Relaxed structures from a DFT study of Mg on In's site at the coherent twin boundary on (111) in InP (F-43m); a rotation twin

They can include metastable forms, forms that only their symmetry keeps from distorting, and reference structures, such as a clean host or a free molecule. Many lattices were held, and may come from another functional. Learned potentials proposed many of the starting structures, and made any amorphous part.

A periodic cell with the fault and a point defect at one site (119 In, 1 Mg and 120 P atoms, charge -1), relaxed in r2SCAN:
240
Lattice="12.6145 -7.283 0 0 14.566 0 0 0 34.3467" pbc="T T T"
In 6.305 -3.64 0.004
In 10.511 -3.64 0.003
In 0.002 0.001 0.014
In 4.203 0.001 0.013
In 8.408 0.002 0.004
In 2.102 3.64 0.013
In 6.308 3.642 0.001
In 10.514 3.643 0.004
In 0 7.281 0.004
In 4.205 7.281 0.004
In 8.411 7.285 0.005
In 2.102 10.923 0.003
P 6.304 -3.639 2.573
P 10.513 -3.642 2.568
P 0.008 0.004 2.578
P 4.197 0.004 2.577
P 8.406 0.001 2.573
P 2.103 3.632 2.577
P 6.307 3.641 2.567
P 10.515 3.643 2.573
P 0.001 7.279 2.572
P 4.204 7.279 2.573
P 8.413 7.284 2.573
P 2.103 10.925 2.568
In 8.409 -4.851 3.433
In 6.298 -1.208 3.439
In 10.509 -1.216 3.433
In 8.41 2.432 3.433
In 2.103 6.057 3.438
In 6.311 6.066 3.433
In 10.522 6.074 3.438
In 0.004 9.708 3.433
In 4.202 9.708 3.433
In 12.609 -4.852 3.471
In 4.212 2.431 3.472
In 2.103 13.344 3.472
P 2.104 -1.168 6.017
P 6.299 -1.209 6.008
P 10.511 -1.213 6.003
P 0.042 2.403 6.016
P 4.165 2.403 6.018
P 8.413 2.427 6.003
P 2.103 6.058 6.008
P 6.309 6.07 6.003
P 10.521 6.073 6.007
P 0 9.708 6.003
P 4.207 9.708 6.003
P 8.408 9.71 6.003
In 10.542 -6.044 6.84
In 12.607 -2.467 6.841
In 6.279 1.239 6.841
In 4.214 4.816 6.841
In 0.038 12.15 6.84
In 4.169 12.149 6.841
In 8.403 -2.424 6.853
Mg 2.104 1.213 6.871
In 10.513 1.213 6.858
In 8.418 4.859 6.852
In 2.103 8.487 6.852
In 6.308 8.496 6.858
P 10.52 -6.064 9.434
P 8.409 -2.428 9.439
P 12.613 -2.438 9.434
P 2.103 1.213 9.403
P 6.3 1.22 9.435
P 10.513 1.213 9.443
P 4.207 4.844 9.435
P 8.412 4.856 9.439
P 2.103 8.494 9.439
P 6.308 8.496 9.443
P 0.011 12.14 9.434
P 4.197 12.141 9.435
In 8.418 -4.859 10.285
In 2.103 -1.177 10.289
In 6.3 -1.21 10.277
In 10.519 -1.22 10.285
In 0.034 2.407 10.288
In 4.172 2.407 10.289
In 8.403 2.424 10.285
In 2.103 6.059 10.276
In 6.302 6.062 10.285
In 10.521 6.072 10.276
In 0.003 9.718 10.285
In 4.204 9.717 10.285
P 8.41 -4.854 12.868
P 12.611 -4.854 12.874
P 6.305 -1.212 12.863
P 10.511 -1.215 12.868
P 4.21 2.429 12.875
P 8.412 2.429 12.868
P 2.103 6.065 12.863
P 6.31 6.068 12.868
P 10.516 6.07 12.862
P 0.002 9.708 12.868
P 4.204 9.708 12.868
P 2.103 13.347 12.875
In 6.306 -3.639 13.717
In 10.513 -3.642 13.724
In 0.004 0.001 13.721
In 4.202 0.001 13.722
In 8.407 0 13.718
In 2.103 3.637 13.722
In 6.308 3.641 13.724
In 10.515 3.643 13.718
In 0.002 7.279 13.717
In 4.204 7.279 13.718
In 8.414 7.282 13.718
In 2.103 10.924 13.724
P 6.307 -3.641 16.3
P 10.511 -3.64 16.306
P 0 -0.001 16.304
P 4.206 -0.001 16.305
P 8.409 0 16.301
P 2.103 3.642 16.305
P 6.31 3.643 16.306
P 10.513 3.642 16.301
P 0.001 7.282 16.3
P 4.205 7.282 16.301
P 8.411 7.283 16.301
P 2.103 10.922 16.306
In 10.513 -6.069 17.159
In 4.205 -2.428 17.159
In 8.408 -2.427 17.159
In 2.103 1.214 17.158
In 6.308 1.214 17.159
In 10.512 1.214 17.156
In 0 4.855 17.159
In 4.206 4.855 17.159
In 8.412 4.856 17.159
In 2.103 8.494 17.159
In 6.308 8.497 17.155
In 0.001 12.138 17.159
P 10.512 -6.069 19.739
P 4.205 -2.428 19.739
P 8.409 -2.427 19.739
P 2.103 1.214 19.739
P 6.308 1.214 19.739
P 10.512 1.214 19.737
P 0 4.856 19.739
P 4.205 4.856 19.739
P 8.411 4.856 19.739
P 2.103 8.496 19.739
P 6.307 8.497 19.736
P 0 12.138 19.739
In 8.409 -4.855 20.596
In 2.103 -1.214 20.596
In 6.307 -1.213 20.597
In 10.511 -1.213 20.596
In 0 2.428 20.596
In 4.205 2.428 20.596
In 8.41 2.428 20.596
In 2.102 6.069 20.597
In 6.308 6.07 20.596
In 10.513 6.07 20.597
In 0 9.71 20.596
In 4.205 9.71 20.596
P 8.409 -4.855 23.173
P 2.102 -1.213 23.173
P 6.307 -1.213 23.174
P 10.511 -1.213 23.173
P 0 2.429 23.173
P 4.205 2.428 23.173
P 8.41 2.428 23.173
P 2.102 6.07 23.174
P 6.307 6.07 23.173
P 10.512 6.07 23.174
P 0 9.711 23.173
P 4.205 9.711 23.173
In 6.307 -3.641 24.037
In 10.511 -3.641 24.037
In 0 0.001 24.037
In 4.204 0.001 24.037
In 8.409 0.001 24.037
In 2.102 3.642 24.037
In 6.307 3.642 24.037
In 10.512 3.642 24.037
In -0.001 7.283 24.037
In 4.205 7.283 24.037
In 8.409 7.284 24.037
In 2.102 10.925 24.037
P 6.307 -3.641 26.618
P 10.512 -3.641 26.618
P 0 0.001 26.618
P 4.204 0.001 26.618
P 8.409 0.001 26.618
P 2.102 3.642 26.618
P 6.307 3.642 26.618
P 10.512 3.642 26.618
P -0.001 7.284 26.618
P 4.205 7.284 26.618
P 8.409 7.284 26.618
P 2.102 10.925 26.618
In 8.409 -4.854 27.48
In 2.102 -1.213 27.479
In 6.307 -1.213 27.478
In 10.512 -1.213 27.479
In 0 2.429 27.479
In 4.205 2.429 27.479
In 8.41 2.428 27.479
In 2.102 6.07 27.478
In 6.307 6.07 27.479
In 10.512 6.07 27.479
In 0 9.711 27.479
In 4.205 9.711 27.479
P 6.306 -1.213 30.05
P 2.102 6.069 30.05
P 10.512 6.07 30.05
P 8.409 -4.855 30.051
P 2.102 -1.213 30.05
P 10.512 -1.213 30.051
P 0 2.428 30.05
P 4.204 2.428 30.05
P 8.409 2.428 30.051
P 6.307 6.07 30.051
P 0 9.711 30.051
P 4.204 9.711 30.051
In 10.512 -6.068 30.916
In 4.204 -2.426 30.915
In 8.408 -2.426 30.915
In 2.102 1.215 30.917
In 6.306 1.214 30.915
In 10.512 1.215 30.915
In 0 4.856 30.915
In 4.204 4.856 30.915
In 8.41 4.857 30.914
In 2.102 8.497 30.914
In 6.307 8.497 30.916
In 0 12.139 30.916
P 10.514 -6.069 33.485
P 4.204 -2.425 33.485
P 8.408 -2.426 33.484
P 2.102 1.214 33.486
P 6.305 1.214 33.485
P 10.512 1.214 33.486
P 0.001 4.854 33.485
P 4.203 4.854 33.485
P 8.411 4.857 33.484
P 2.102 8.495 33.484
P 6.307 8.497 33.486
P 0.001 12.141 33.485

A periodic cell with the fault and a point defect at one site (119 In, 1 Mg and 120 P atoms, charge -1), relaxed in r2SCAN:
240
Lattice="12.6145 -7.283 0 0 14.566 0 0 0 34.3467" pbc="T T T"
In 6.307 -3.642 0.001
In 10.512 -3.641 0.002
In 0 0 0.001
In 4.205 0.001 0.003
In 8.409 0 0.002
In 2.103 3.641 0.003
In 6.307 3.641 0.003
In 10.512 3.642 0.001
In -0.001 7.283 0
In 4.205 7.283 0.002
In 8.41 7.283 0.001
In 2.103 10.924 0.002
P 6.307 -3.641 2.57
P 10.512 -3.641 2.571
P 0.001 0.001 2.571
P 4.205 0.003 2.572
P 8.409 0.001 2.572
P 2.105 3.64 2.572
P 6.304 3.64 2.572
P 10.512 3.642 2.571
P 0 7.283 2.57
P 4.205 7.282 2.572
P 8.41 7.283 2.571
P 2.102 10.925 2.571
In 8.409 -4.855 3.436
In 2.104 -1.213 3.439
In 6.305 -1.213 3.439
In 10.512 -1.213 3.437
In 0.002 2.429 3.439
In 8.408 2.429 3.439
In 2.102 6.067 3.439
In 6.308 6.067 3.439
In 10.513 6.07 3.437
In 0 9.711 3.436
In 4.205 9.71 3.437
In 4.205 2.428 3.455
P 8.41 -4.855 6.004
P 2.104 -1.21 6.004
P 6.306 -1.21 6.004
P 10.513 -1.213 6.006
P 0.004 2.427 6.004
P 4.205 2.428 6.015
P 8.406 2.427 6.004
P 2.105 6.067 6.004
P 6.305 6.067 6.004
P 10.512 6.07 6.006
P 0 9.711 6.004
P 4.205 9.711 6.006
In 10.515 -6.066 6.872
In 4.205 -2.425 6.876
In 8.407 -2.426 6.871
In 2.1 1.213 6.908
In 6.31 1.212 6.907
In 10.509 1.217 6.872
In 0.002 4.855 6.876
In 4.205 4.859 6.908
In 8.408 4.855 6.876
In 2.102 8.494 6.872
In 6.308 8.494 6.872
In 0.003 12.14 6.872
P 8.412 -2.43 9.449
P 10.515 1.214 9.449
P 12.613 4.853 9.449
P 2.101 8.5 9.449
P 6.309 8.5 9.449
P 10.509 8.497 9.449
P 4.205 -2.417 9.453
P 2.139 1.235 9.46
P 6.272 1.235 9.46
P 4.205 4.815 9.46
P 0.009 4.85 9.453
P 8.401 4.851 9.453
In 8.41 -4.855 10.299
In 2.093 -1.177 10.28
In 6.316 -1.177 10.281
In 10.52 -1.219 10.292
In 0.028 2.402 10.28
Mg 4.205 2.428 10.29
In 8.382 2.402 10.28
In 2.139 6.058 10.281
In 6.271 6.059 10.28
In 10.504 6.065 10.292
In 0 9.711 10.299
In 4.205 9.72 10.292
P 4.205 2.428 12.822
P 8.41 -4.855 12.877
P 2.11 -1.21 12.867
P 6.299 -1.209 12.867
P 10.51 -1.213 12.872
P 0.008 2.432 12.867
P 8.402 2.432 12.867
P 2.102 6.06 12.867
P 6.308 6.06 12.867
P 10.514 6.07 12.872
P 0 9.711 12.877
P 4.205 9.708 12.872
In 6.305 -3.633 13.717
In 10.521 -3.644 13.718
In 0.008 0.004 13.715
In 4.205 0.042 13.716
In 8.402 0.004 13.715
In 2.139 3.62 13.717
In 6.271 3.62 13.716
In 10.503 3.639 13.717
In 0.006 7.277 13.717
In 4.205 7.274 13.715
In 8.403 7.277 13.717
In 2.104 10.933 13.718
P 10.512 -3.64 16.302
P 0.003 0.001 16.3
P 4.205 -0.005 16.304
P 8.408 0.001 16.3
P 12.613 0 16.301
P 2.099 3.644 16.304
P 6.311 3.643 16.303
P 10.513 3.643 16.301
P 4.205 7.28 16.3
P 8.412 7.283 16.301
P 2.104 10.923 16.301
P 6.307 10.923 16.301
In 10.515 -6.069 17.152
In 4.205 -2.428 17.156
In 8.408 -2.426 17.153
In 2.107 1.216 17.154
In 6.303 1.216 17.154
In 10.51 1.214 17.153
In 0.001 4.855 17.156
In 4.205 4.85 17.154
In 8.409 4.855 17.156
In 2.103 8.494 17.152
In 6.307 8.495 17.152
In 0.002 12.14 17.152
P 10.513 -6.069 19.735
P 8.409 -2.428 19.735
P 12.613 -2.427 19.738
P 2.103 1.213 19.737
P 6.308 1.213 19.737
P 10.512 1.214 19.735
P 4.205 4.855 19.737
P 8.411 4.856 19.738
P 2.102 8.496 19.735
P 6.308 8.496 19.735
P 0.001 12.138 19.735
P 4.205 12.136 19.738
In 8.41 -4.856 20.59
In 2.103 -1.214 20.591
In 6.307 -1.214 20.591
In 10.511 -1.214 20.592
In 0 2.427 20.591
In 4.205 2.427 20.592
In 8.409 2.427 20.591
In 2.102 6.068 20.591
In 6.307 6.068 20.591
In 10.513 6.069 20.591
In 0 9.71 20.59
In 4.205 9.708 20.592
P 8.41 -4.856 23.17
P 2.102 -1.215 23.171
P 6.307 -1.215 23.171
P 10.511 -1.214 23.171
P 0 2.427 23.171
P 4.205 2.427 23.171
P 8.41 2.427 23.171
P 2.102 6.069 23.171
P 6.308 6.069 23.171
P 10.513 6.069 23.171
P 0 9.71 23.17
P 4.205 9.709 23.171
In 6.307 -3.643 24.032
In 10.512 -3.642 24.032
In 0 -0.001 24.033
In 4.205 -0.001 24.032
In 8.409 -0.001 24.033
In 2.102 3.641 24.032
In 6.307 3.641 24.032
In 10.512 3.641 24.032
In 0 7.282 24.032
In 4.205 7.282 24.033
In 8.41 7.282 24.032
In 2.102 10.923 24.032
P 6.307 -3.642 26.616
P 10.512 -3.642 26.616
P 0 0 26.616
P 4.205 -0.001 26.616
P 8.409 0 26.616
P 2.102 3.641 26.616
P 6.307 3.641 26.616
P 10.512 3.641 26.616
P 0 7.283 26.616
P 4.205 7.282 26.616
P 8.41 7.283 26.616
P 2.102 10.924 26.616
In 8.41 -4.856 27.475
In 2.103 -1.214 27.474
In 6.307 -1.214 27.474
In 10.512 -1.214 27.474
In 0 2.427 27.474
In 4.205 2.427 27.474
In 8.41 2.427 27.474
In 2.102 6.069 27.474
In 6.308 6.069 27.474
In 10.512 6.069 27.474
In 0 9.71 27.474
In 4.205 9.71 27.474
P 8.409 -4.856 30.049
P 2.102 -1.214 30.048
P 6.307 -1.214 30.048
P 10.512 -1.214 30.048
P 0 2.427 30.048
P 4.205 2.427 30.048
P 8.409 2.427 30.048
P 2.102 6.069 30.048
P 6.307 6.069 30.048
P 10.512 6.069 30.048
P 0 9.71 30.048
P 4.205 9.71 30.049
In 10.512 -6.069 30.911
In 4.205 -2.428 30.911
In 8.41 -2.428 30.911
In 2.102 1.214 30.911
In 6.307 1.214 30.911
In 10.512 1.214 30.911
In 0 4.855 30.911
In 4.205 4.855 30.911
In 8.41 4.855 30.911
In 2.102 8.497 30.911
In 6.307 8.496 30.911
In 0 12.138 30.911
P 10.512 -6.069 33.483
P 4.204 -2.427 33.483
P 8.409 -2.427 33.483
P 2.102 1.214 33.483
P 6.307 1.214 33.483
P 10.511 1.214 33.483
P 0 4.855 33.483
P 4.204 4.855 33.483
P 8.409 4.855 33.483
P 2.102 8.496 33.483
P 6.307 8.496 33.483
P 0 12.138 33.483

A periodic cell with the fault and a point defect at one site (119 In, 1 Mg and 120 P atoms, charge -1), relaxed in r2SCAN:
240
Lattice="12.6145 -7.283 0 0 14.566 0 0 0 34.3467" pbc="T T T"
In 10.513 -3.637 0.001
In 0.01 0.006 0.006
In 4.205 -0.008 0.039
In 8.4 0.006 0.006
In 12.611 -0.002 0
In 2.096 3.645 0.038
In 6.315 3.645 0.039
In 10.512 3.646 0.001
In 4.205 7.271 0.006
In 8.414 7.281 0.001
In 2.107 10.922 0.001
In 6.304 10.922 0
P 10.511 -3.641 2.572
P 0.01 0.006 2.577
P 4.205 0.047 2.585
P 8.4 0.006 2.577
P 12.613 0.002 2.572
P 2.143 3.618 2.585
P 6.268 3.619 2.585
P 10.515 3.642 2.572
P 4.205 7.272 2.576
P 8.411 7.285 2.573
P 2.102 10.923 2.572
P 6.308 10.922 2.572
In 8.41 -4.855 3.421
In 2.14 -1.201 3.405
In 6.27 -1.202 3.404
In 10.504 -1.209 3.417
Mg 4.205 2.428 3.428
In 0.03 2.454 3.405
In 8.381 2.454 3.405
In 2.094 6.031 3.404
In 6.315 6.031 3.405
In 10.521 6.074 3.417
In 0.001 9.711 3.421
In 4.205 9.701 3.417
P 8.41 -4.855 6
P 2.104 -1.204 5.992
P 6.307 -1.204 5.991
P 10.514 -1.214 5.997
P 0.008 2.424 5.992
P 4.205 2.428 5.955
P 8.402 2.424 5.992
P 2.111 6.065 5.991
P 6.3 6.065 5.992
P 10.511 6.069 5.997
P 0 9.711 6
P 4.205 9.713 5.997
In 10.521 -6.065 6.846
In 4.206 -2.419 6.844
In 8.403 -2.421 6.846
In 2.138 1.235 6.849
In 6.273 1.234 6.848
In 10.505 1.218 6.846
In 4.206 4.816 6.848
In 0.008 4.852 6.844
In 8.403 4.852 6.844
In 2.104 8.488 6.846
In 6.307 8.489 6.846
In 0.008 12.145 6.846
P 10.513 -6.068 9.437
P 4.205 -2.427 9.436
P 8.41 -2.427 9.436
P 2.101 1.213 9.442
P 6.31 1.213 9.441
P 10.512 1.215 9.437
P 0.001 4.855 9.436
P 4.205 4.858 9.441
P 8.41 4.856 9.436
P 2.103 8.496 9.436
P 6.308 8.497 9.437
P 0.001 12.139 9.437
In 8.41 -4.855 10.286
In 2.103 -1.212 10.29
In 6.307 -1.212 10.289
In 10.513 -1.214 10.286
In 0.002 2.428 10.289
In 4.205 2.428 10.285
In 8.409 2.428 10.289
In 2.104 6.068 10.289
In 6.307 6.069 10.289
In 10.512 6.069 10.286
In 0 9.711 10.286
In 4.205 9.712 10.286
P 8.41 -4.855 12.868
P 2.103 -1.215 12.871
P 6.307 -1.215 12.871
P 10.512 -1.213 12.868
P 0 2.429 12.871
P 4.205 2.428 12.869
P 8.411 2.429 12.871
P 2.102 6.069 12.871
P 6.309 6.07 12.871
P 10.513 6.07 12.868
P 0 9.711 12.868
P 4.205 9.71 12.868
In 6.307 -3.642 13.724
In 10.512 -3.641 13.725
In 0.001 0 13.723
In 4.205 0.001 13.725
In 8.409 0.001 13.724
In 2.104 3.641 13.725
In 6.307 3.641 13.724
In 10.513 3.642 13.725
In -0.001 7.283 13.724
In 4.205 7.282 13.724
In 8.411 7.283 13.725
In 2.103 10.924 13.725
P 6.308 -3.642 16.304
P 10.512 -3.641 16.304
P 0.001 0 16.304
P 4.205 0 16.305
P 8.41 0 16.304
P 2.103 3.642 16.305
P 6.308 3.642 16.304
P 10.513 3.642 16.304
P 0 7.283 16.304
P 4.205 7.283 16.304
P 8.41 7.283 16.304
P 2.103 10.924 16.304
In 10.513 -6.069 17.162
In 4.205 -2.428 17.162
In 8.409 -2.428 17.162
In 2.103 1.214 17.162
In 6.307 1.214 17.162
In 10.512 1.214 17.162
In 0 4.855 17.162
In 4.205 4.855 17.162
In 8.41 4.855 17.162
In 2.102 8.496 17.162
In 6.307 8.496 17.162
In 0 12.139 17.162
P 10.512 -6.069 19.74
P 4.205 -2.428 19.739
P 8.41 -2.428 19.74
P 2.102 1.214 19.74
P 6.307 1.214 19.739
P 10.512 1.214 19.74
P 0 4.855 19.739
P 4.205 4.855 19.739
P 8.41 4.855 19.739
P 2.102 8.496 19.74
P 6.307 8.497 19.74
P 0 12.138 19.74
In 8.41 -4.856 20.6
In 2.103 -1.214 20.6
In 6.307 -1.214 20.599
In 10.512 -1.214 20.6
In 0 2.428 20.6
In 4.205 2.427 20.599
In 8.41 2.428 20.599
In 2.102 6.069 20.599
In 6.307 6.069 20.6
In 10.512 6.069 20.6
In 0 9.71 20.6
In 4.205 9.71 20.6
P 8.409 -4.856 23.174
P 2.102 -1.215 23.173
P 6.307 -1.214 23.173
P 10.512 -1.214 23.173
P 0 2.428 23.173
P 4.204 2.427 23.173
P 8.41 2.428 23.173
P 2.102 6.068 23.173
P 6.307 6.069 23.173
P 10.512 6.069 23.174
P 0 9.71 23.174
P 4.204 9.71 23.173
In 6.307 -3.642 24.04
In 10.511 -3.642 24.041
In 0 0 24.039
In 4.204 0 24.041
In 8.409 0 24.039
In 2.102 3.641 24.041
In 6.307 3.641 24.04
In 10.512 3.641 24.041
In 0 7.283 24.04
In 4.204 7.282 24.039
In 8.409 7.283 24.041
In 2.102 10.924 24.041
P 6.307 -3.642 26.619
P 10.512 -3.642 26.619
P 0.001 0 26.617
P 4.204 0 26.619
P 8.409 0 26.617
P 2.103 3.641 26.619
P 6.307 3.641 26.618
P 10.512 3.641 26.62
P 0 7.283 26.619
P 4.205 7.282 26.617
P 8.409 7.283 26.62
P 2.102 10.924 26.62
In 8.409 -4.855 27.483
In 2.102 -1.214 27.483
In 6.307 -1.214 27.482
In 10.511 -1.213 27.481
In 0 2.427 27.483
In 4.205 2.427 27.484
In 8.409 2.427 27.483
In 2.103 6.069 27.483
In 6.307 6.068 27.483
In 10.513 6.07 27.482
In 0 9.71 27.483
In 4.205 9.709 27.481
P 4.205 9.708 30.05
P 8.41 -4.856 30.053
P 2.103 -1.212 30.052
P 6.307 -1.212 30.051
P 10.51 -1.213 30.05
P 0.002 2.427 30.052
P 4.205 2.427 30.053
P 8.407 2.427 30.051
P 2.104 6.067 30.051
P 6.306 6.067 30.051
P 10.514 6.07 30.05
P 0 9.71 30.053
In 10.514 -6.068 30.918
In 8.408 -2.427 30.918
In 2.104 1.214 30.927
In 6.306 1.214 30.927
In 10.51 1.215 30.918
In -0.001 4.856 30.915
In 4.205 4.853 30.927
In 8.411 4.856 30.915
In 2.103 8.494 30.918
In 6.307 8.494 30.918
In 0.002 12.139 30.918
In 4.205 12.136 30.915
P 10.516 -6.067 33.487
P 4.205 -2.428 33.48
P 8.407 -2.425 33.487
P 2.111 1.218 33.491
P 6.299 1.218 33.491
P 10.508 1.215 33.487
P 4.205 4.845 33.491
P 0 4.855 33.48
P 8.41 4.855 33.481
P 2.103 8.493 33.487
P 6.307 8.492 33.487
P 0.004 12.14 33.487

A periodic cell with the fault and a point defect at one site (119 In, 1 Mg and 120 P atoms, charge -1), relaxed in r2SCAN:
240
Lattice="12.6145 -7.283 0 0 14.566 0 0 0 34.3467" pbc="T T T"
In 6.307 -3.642 -0.002
In 10.512 -3.642 -0.001
In 0 0 -0.003
In 4.205 0 -0.002
In 2.102 3.641 -0.001
In 6.307 3.641 -0.002
In 10.512 3.641 -0.001
In 0 7.283 -0.002
In 8.41 7.283 -0.001
In 2.102 10.924 -0.002
P 6.307 -3.642 2.57
P 10.512 -3.642 2.57
P 0 0 2.569
P 4.204 0 2.57
P 8.409 0 2.568
P 2.102 3.641 2.57
P 6.307 3.641 2.57
P 10.512 3.642 2.57
P 0 7.283 2.57
P 4.205 7.283 2.568
P 8.41 7.283 2.57
P 2.102 10.925 2.57
In 8.41 -4.856 3.436
In 2.102 -1.214 3.437
In 6.308 -1.214 3.434
In 10.512 -1.214 3.434
In 0 2.427 3.437
In 4.204 2.427 3.436
In 8.409 2.427 3.434
In 2.103 6.069 3.434
In 6.307 6.069 3.434
In 10.513 6.069 3.437
In 0 9.711 3.436
In 4.205 9.71 3.434
P 8.411 -4.856 6.005
P 2.101 -1.213 6.005
P 6.308 -1.214 6.003
P 10.511 -1.213 6.003
P 0 2.426 6.005
P 4.203 2.426 6.005
P 8.409 2.427 6.003
P 2.103 6.07 6.003
P 6.306 6.069 6.003
P 10.513 6.07 6.005
P 0 9.713 6.005
P 4.205 9.71 6.003
In 10.513 -6.07 6.884
In 4.205 -2.428 6.872
In 8.41 -2.428 6.875
In 2.101 1.213 6.884
In 6.306 1.214 6.875
In 10.512 1.215 6.875
In 0 4.855 6.872
In 4.204 4.854 6.875
In 8.41 4.855 6.872
In 2.102 8.498 6.875
In 6.308 8.497 6.875
In 0 12.14 6.884
P 4.205 -2.428 9.443
P 8.412 -2.43 9.45
P 6.303 1.213 9.45
P 10.512 1.218 9.45
P 0 4.855 9.443
P 4.201 4.853 9.45
P 8.409 4.856 9.443
P 2.101 8.501 9.45
P 6.31 8.496 9.45
P 10.52 -6.074 9.454
P 2.094 1.209 9.454
P 0 12.148 9.454
In 8.419 -4.861 10.314
In 2.109 -1.218 10.347
In 6.307 -1.218 10.309
In 10.515 -1.211 10.308
In 0 2.436 10.347
In 4.194 2.422 10.314
In 8.405 2.43 10.309
In 2.098 6.071 10.309
In 6.307 6.065 10.309
In 10.504 6.065 10.347
In 0 9.723 10.314
In 4.208 9.713 10.309
P 8.419 -4.861 12.884
P 2.062 -1.19 12.893
P 6.309 -1.214 12.88
P 10.511 -1.212 12.879
P 0 2.382 12.893
P 4.195 2.423 12.884
P 8.408 2.426 12.879
P 2.103 6.072 12.879
P 6.305 6.069 12.879
P 10.552 6.092 12.893
P 0 9.722 12.884
P 4.206 9.709 12.879
In 10.549 -3.653 13.712
In 6.315 -3.646 13.724
Mg 0 0 13.734
In 4.176 -0.026 13.712
In 8.409 0 13.729
In 2.065 3.63 13.712
In 6.299 3.637 13.724
In 10.503 3.68 13.713
In 0 7.293 13.724
In 4.205 7.283 13.729
In 8.438 7.257 13.713
In 2.11 10.963 13.712
P 10.512 -3.65 16.3
P 6.305 -3.64 16.305
P 0 0 16.263
P 4.197 0.004 16.3
P 8.409 0 16.308
P 2.102 3.633 16.3
P 6.309 3.643 16.305
P 10.52 3.646 16.3
P 0 7.281 16.305
P 4.204 7.283 16.308
P 8.417 7.288 16.3
P 2.095 10.929 16.3
In 4.197 -2.423 17.148
In 0 4.847 17.148
In 8.417 4.86 17.149
In 10.546 -6.089 17.152
In 8.416 -2.433 17.151
In 2.067 1.194 17.151
In 6.299 1.211 17.151
In 10.513 1.222 17.151
In 4.198 4.85 17.15
In 2.1 8.505 17.151
In 6.315 8.494 17.151
In -0.001 12.178 17.152
P 10.508 -6.067 19.739
P 4.202 -2.426 19.734
P 8.408 -2.428 19.735
P 2.107 1.216 19.739
P 6.308 1.215 19.735
P 10.513 1.212 19.735
P 0 4.852 19.734
P 4.206 4.855 19.735
P 8.412 4.857 19.734
P 2.102 8.496 19.735
P 6.306 8.498 19.735
P 0 12.133 19.739
In 8.409 -4.855 20.59
In 2.098 -1.211 20.588
In 6.305 -1.214 20.586
In 10.512 -1.216 20.586
In 0 2.423 20.588
In 4.205 2.428 20.59
In 8.411 2.429 20.586
In 2.102 6.067 20.586
In 6.309 6.069 20.586
In 10.516 6.071 20.588
In 0 9.71 20.59
In 4.203 9.712 20.586
P 8.408 -4.855 23.172
P 2.103 -1.214 23.171
P 6.307 -1.214 23.168
P 10.512 -1.215 23.168
P 0 2.428 23.17
P 4.207 2.428 23.171
P 8.41 2.427 23.168
P 2.103 6.068 23.168
P 6.308 6.069 23.168
P 10.512 6.069 23.17
P 0 9.708 23.172
P 4.204 9.711 23.168
In 6.305 -3.641 24.029
In 10.512 -3.642 24.029
In 0 0 24.029
In 4.204 0 24.029
In 8.41 0 24.027
In 2.102 3.641 24.029
In 6.309 3.642 24.029
In 10.512 3.641 24.029
In 0 7.281 24.029
In 4.205 7.283 24.027
In 8.41 7.283 24.029
In 2.102 10.924 24.029
P 6.307 -3.642 26.615
P 10.512 -3.642 26.615
P 0 0 26.616
P 4.205 0 26.615
P 8.41 0 26.614
P 2.103 3.641 26.615
P 6.308 3.641 26.615
P 10.512 3.641 26.615
P 0 7.282 26.615
P 4.205 7.282 26.614
P 8.41 7.283 26.615
P 2.103 10.924 26.615
In 8.41 -4.856 27.471
In 2.103 -1.214 27.471
In 6.308 -1.214 27.471
In 10.512 -1.214 27.471
In 0 2.427 27.471
In 4.205 2.427 27.471
In 8.41 2.427 27.471
In 2.103 6.069 27.471
In 6.307 6.069 27.471
In 10.512 6.069 27.471
In 0 9.71 27.471
In 4.205 9.71 27.471
P 8.41 -4.856 30.047
P 2.103 -1.214 30.048
P 6.307 -1.214 30.048
P 10.512 -1.214 30.048
P 0 2.427 30.048
P 4.205 2.427 30.047
P 8.41 2.427 30.048
P 2.103 6.069 30.048
P 6.307 6.069 30.048
P 10.512 6.069 30.048
P 0 9.71 30.047
P 4.205 9.71 30.048
In 10.512 -6.07 30.907
In 4.205 -2.428 30.907
In 8.41 -2.428 30.907
In 2.103 1.213 30.907
In 6.307 1.213 30.907
In 10.512 1.214 30.907
In 0 4.855 30.907
In 4.205 4.855 30.907
In 8.41 4.855 30.907
In 2.103 8.496 30.907
In 6.308 8.496 30.907
In 0 12.138 30.907
P 10.512 -6.07 33.482
P 4.205 -2.428 33.482
P 8.41 -2.428 33.482
P 2.102 1.214 33.482
P 6.307 1.213 33.482
P 10.512 1.214 33.482
P 0 4.855 33.482
P 4.204 4.854 33.482
P 8.409 4.855 33.482
P 2.102 8.497 33.482
P 6.307 8.496 33.482
P 0 12.138 33.482
In 8.41 0 34.343
In 4.205 7.283 34.343
